Relaxed structures: F-43m ZnTe(110) on F-43m YNiSb(110)

1 cell of ZnTe(110) on 1 of YNiSb(110), with [1-10] along [1-10]; the film is strained by +3.7% and +3.7% in the plane and −2.1% along its normal. The learned potential PET-MAD placed the film on the substrate, for up to three pairs of terminations. DFT then relaxed up to 6 Å on each side of the interface, with the rest of the substrate held and the rest of the film rigid, and the same atoms of each slab alone.

The interface (10 Ni, 10 Sb, 9 Te, 10 Y and 9 Zn atoms), relaxed in r2SCAN+rVV10:
48
Lattice="4.4633 0 0 0 6.312 0 0 0 53.76" pbc="T T F"
Sb 2.232 0.065 7.223
Y 2.229 3.201 7.283
Ni 4.46 1.512 7.474
Sb 4.461 3.168 9.509
Ni 2.231 4.711 9.526
Y 0.001 6.306 9.532
Sb 2.232 0 11.758
Ni 0 1.578 11.758
Y 2.232 3.156 11.758
Y 0 0 13.99
Sb 0 3.156 13.99
Ni 2.232 4.734 13.99
Sb 2.232 0 16.222
Ni 0 1.578 16.222
Y 2.232 3.156 16.222
Y 0 0 18.453
Sb 0 3.156 18.453
Ni 2.232 4.734 18.453
Sb 2.232 0 20.685
Ni 0 1.578 20.685
Y 2.232 3.156 20.685
Y 0.001 0.002 22.908
Sb 0.001 3.16 22.91
Ni 2.232 4.74 22.912
Sb 2.233 0.006 25.13
Ni 0.001 1.577 25.139
Y 2.233 3.16 25.149
Y 0.002 0.034 27.333
Ni 2.233 4.768 27.31
Sb 0.002 3.236 27.357
Te 2.235 6.299 29.542
Zn 0.009 1.89 29.62
Zn 2.238 4.803 31.711
Te 0.007 3.301 31.783
Te 2.241 0.127 33.816
Zn 0.009 1.632 33.848
Te 0.009 3.289 35.928
Zn 2.241 4.818 35.928
Te 2.241 0.133 38.033
Zn 0.01 1.662 38.034
Te 0.009 3.289 40.139
Zn 2.241 4.818 40.139
Zn 0.01 1.651 42.224
Te 2.24 0.119 42.252
Te 0.005 3.293 44.339
Zn 2.239 4.813 44.398
Zn 0.005 1.19 45.878
Te 2.238 0.003 46.566

The strained slab of F-43m ZnTe(110) alone (9 Te and 9 Zn atoms), relaxed in r2SCAN+rVV10:
18
Lattice="4.4633 0 0 0 6.312 0 0 0 30.24" pbc="T T F"
Te 2.241 0.006 6.59
Zn 0.008 1.194 7.279
Te 0.01 3.299 8.82
Zn 2.243 4.817 8.759
Te 2.243 0.123 10.901
Zn 0.013 1.652 10.932
Te 0.011 3.293 13.012
Zn 2.243 4.821 13.013
Te 2.243 0.137 15.118
Zn 0.011 1.665 15.119
Te 0.011 3.293 17.224
Zn 2.243 4.821 17.224
Te 2.242 0.122 19.337
Zn 0.011 1.654 19.309
Te 0.007 3.296 21.424
Zn 2.241 4.816 21.483
Zn 0.006 1.193 22.963
Te 2.24 0.007 23.65
